Relaxed surfaces of Ta7N9 (P321)

Miller indices refer to the conventional cell with roughly a = 5.2 Å, c = 7.7 Å. A slab's termination, or an adsorbate's site, needn't be the most stable one. Unless it was free, the lattice is the bulk crystal's, which may come from another functional.

A (0001) slab (18 N and 14 Ta atoms), relaxed in RPBE with the first 16 atoms held:
32
Lattice="5.2518 0 0 -2.6259 4.5482 0 0 0 30.0716" pbc="T T F"
Ta 0 3.032 6.692
N 1.721 0.033 7.351
N 4.363 1.473 7.351
N 1.794 3.041 7.351
Ta 2.626 1.516 8.462
Ta 0 0 8.566
N 3.497 0.03 9.806
N 0.903 1.504 9.806
N 3.477 3.014 9.806
Ta 1.779 0 11.147
Ta -0.89 1.541 11.147
Ta 1.736 3.007 11.147
N 0.851 1.534 12.488
N -1.723 3.044 12.488
N 0.872 4.518 12.488
Ta 0 0 13.633
Ta 0 3.032 13.935
N 1.697 0.004 15.021
N 4.399 1.468 15.021
N 1.781 3.076 15.021
Ta 2.626 1.516 16.048
Ta 0 0 16.432
N 3.514 0.046 17.552
N 0.909 1.481 17.552
N 3.455 3.021 17.552
Ta -0.9 1.594 18.886
Ta 1.696 2.972 18.886
Ta -0.795 4.531 18.886
N 3.526 0.012 20.238
N 0.873 1.488 20.238
N 3.478 3.048 20.238
Ta 0 0 21.105

A (0001) slab with H added as an adsorbate (1 H, 54 N and 42 Ta atoms), relaxed in RPBE with the first 48 atoms held:
97
Lattice="0 9.0963 0 -7.8776 4.5482 0 0 0 30.0716" pbc="T T F"
Ta 0 0 6.468
Ta -2.626 4.548 6.468
Ta -5.252 9.096 6.468
N -1.775 3.05 7.341
N -4.349 4.56 7.341
N -7.006 6.034 7.341
N -1.754 6.034 7.341
N -4.401 7.598 7.341
N -6.975 9.108 7.341
N -1.723 9.108 7.341
N -4.38 10.582 7.341
N -7.027 12.146 7.341
Ta -0.897 1.586 8.696
Ta -3.551 2.978 8.696
Ta -6.055 4.532 8.696
Ta -0.804 4.532 8.696
Ta -3.523 6.135 8.696
Ta -6.177 7.526 8.696
Ta -0.925 7.526 8.696
Ta -3.429 9.08 8.696
Ta -6.149 10.683 8.696
N -1.774 3.014 10.028
N -4.38 4.578 10.028
N -6.975 6.053 10.028
N -1.723 6.053 10.028
N -4.4 7.562 10.028
N -7.006 9.126 10.028
N -1.754 9.126 10.028
N -4.349 10.601 10.028
N -7.026 12.11 10.028
Ta 0 0 11.173
Ta -2.626 4.548 11.173
Ta -5.252 9.096 11.173
Ta -2.626 1.516 11.478
Ta -5.252 6.064 11.478
Ta 0 6.064 11.478
N -0.849 1.471 12.556
N -3.475 3.077 12.556
N -6.179 4.548 12.556
N -0.927 4.548 12.556
N -3.475 6.02 12.556
N -6.101 7.625 12.556
N -0.849 7.625 12.556
N -3.553 9.096 12.556
N -6.101 10.568 12.556
Ta -5.252 3.032 13.633
Ta 0 3.032 13.633
Ta -2.626 7.58 13.633
Ta -2.629 4.549 13.943
Ta -5.25 9.098 13.943
Ta 0.001 9.094 13.943
N -1.725 3.041 15.092
N -4.382 4.522 15.097
N -7.023 6.082 15.092
N -1.772 6.084 15.094
N -4.349 7.59 15.094
N -7.007 9.069 15.092
N -1.756 9.068 15.094
N -4.396 10.631 15.097
N -6.977 12.136 15.097
Ta -0.89 1.545 16.427
Ta -3.521 3.005 16.429
Ta -6.094 4.545 16.429
Ta -0.843 4.546 16.427
Ta -3.515 6.094 16.429
Ta -6.145 7.553 16.427
Ta -0.894 7.553 16.43
Ta -3.468 9.093 16.43
Ta -6.141 10.643 16.428
N -1.767 3.042 17.76
N -4.356 4.565 17.766
N -7.003 6.046 17.76
N -1.75 6.043 17.761
N -4.395 7.59 17.761
N -6.986 9.105 17.76
N -1.733 9.108 17.761
N -4.372 10.586 17.766
N -7.027 12.137 17.766
Ta 0 0.009 19.03
Ta -2.619 4.544 19.03
Ta -5.259 9.092 19.03
Ta -2.616 1.522 19.083
Ta -5.262 6.07 19.083
Ta 0 6.052 19.083
N -0.907 1.454 20.235
N -3.462 3.034 20.218
N -6.148 4.582 20.218
N -0.913 4.606 20.234
N -3.519 6.035 20.2
N -6.058 7.584 20.234
N -0.841 7.579 20.2
N -3.518 9.126 20.2
N -6.146 10.578 20.217
Ta -5.252 3.032 20.883
Ta 0 3.032 20.86
Ta -2.626 7.58 20.882
H 0 3.033 22.655

A (0001) slab with H added as an adsorbate (1 H, 54 N and 42 Ta atoms), relaxed in RPBE with the first 48 atoms held:
97
Lattice="0 9.0963 0 -7.8776 4.5482 0 0 0 30.0716" pbc="T T F"
Ta -5.252 3.032 6.692
Ta 0 3.032 6.692
Ta -2.626 7.58 6.692
N -0.889 1.473 7.351
N -3.457 3.041 7.351
N -6.157 4.582 7.351
N -0.905 4.582 7.351
N -3.515 6.022 7.351
N -6.083 7.589 7.351
N -0.831 7.589 7.351
N -3.531 9.13 7.351
N -6.141 10.57 7.351
Ta -2.626 1.516 8.462
Ta -5.252 6.064 8.462
Ta 0 6.064 8.462
Ta 0 0 8.566
Ta -2.626 4.548 8.566
Ta -5.252 9.096 8.566
N -1.774 3.014 9.806
N -4.38 4.578 9.806
N -6.975 6.053 9.806
N -1.723 6.053 9.806
N -4.4 7.562 9.806
N -7.006 9.126 9.806
N -1.754 9.126 9.806
N -4.349 10.601 9.806
N -7.026 12.11 9.806
Ta -0.89 1.541 11.147
Ta -3.515 3.007 11.147
Ta -6.098 4.548 11.147
Ta -0.847 4.548 11.147
Ta -3.515 6.089 11.147
Ta -6.141 7.555 11.147
Ta -0.89 7.555 11.147
Ta -3.473 9.096 11.147
Ta -6.141 10.637 11.147
N -1.723 3.044 12.488
N -4.38 4.518 12.488
N -7.026 6.082 12.488
N -1.774 6.082 12.488
N -4.349 7.592 12.488
N -7.006 9.067 12.488
N -1.754 9.067 12.488
N -4.4 10.63 12.488
N -6.975 12.14 12.488
Ta 0 0 13.633
Ta -2.626 4.548 13.633
Ta -5.252 9.096 13.633
Ta -7.875 7.581 13.938
Ta -2.627 7.582 13.938
Ta -5.253 12.126 13.938
N -0.853 1.467 15.019
N -3.473 3.075 15.018
N -6.18 4.553 15.019
N -0.927 4.551 15.018
N -3.478 6.018 15.018
N -6.097 7.626 15.02
N -0.844 7.624 15.019
N -3.555 9.099 15.02
N -6.103 10.564 15.02
Ta -2.622 1.517 16.052
Ta -5.253 6.061 16.052
Ta -0.002 6.067 16.052
Ta 0 0 16.435
Ta -2.626 4.548 16.431
Ta -5.252 9.096 16.434
N -1.798 3.019 17.544
N -4.364 4.596 17.544
N -6.967 6.04 17.536
N -1.715 6.029 17.544
N -1.747 9.139 17.536
N -7.041 12.11 17.536
N -4.423 7.57 17.551
N -6.988 9.142 17.551
N -4.344 10.578 17.551
Ta -0.894 1.584 18.878
Ta -3.557 2.973 18.882
Ta -6.059 4.531 18.878
Ta -0.796 4.53 18.882
Ta -3.525 6.142 18.882
Ta -6.184 7.517 18.886
Ta -0.924 7.53 18.878
Ta -3.418 9.079 18.886
Ta -6.154 10.693 18.886
N -1.773 3.044 20.232
N -4.354 4.562 20.232
N -7.022 6.006 20.22
N -1.75 6.038 20.232
N -4.396 7.591 20.241
N -6.983 9.108 20.241
N -1.69 9.109 20.22
N -4.376 10.59 20.241
N -7.043 12.175 20.22
Ta -2.626 4.548 21.089
Ta -5.252 9.096 21.095
Ta 0 0 21.179
H 0 0 23.025
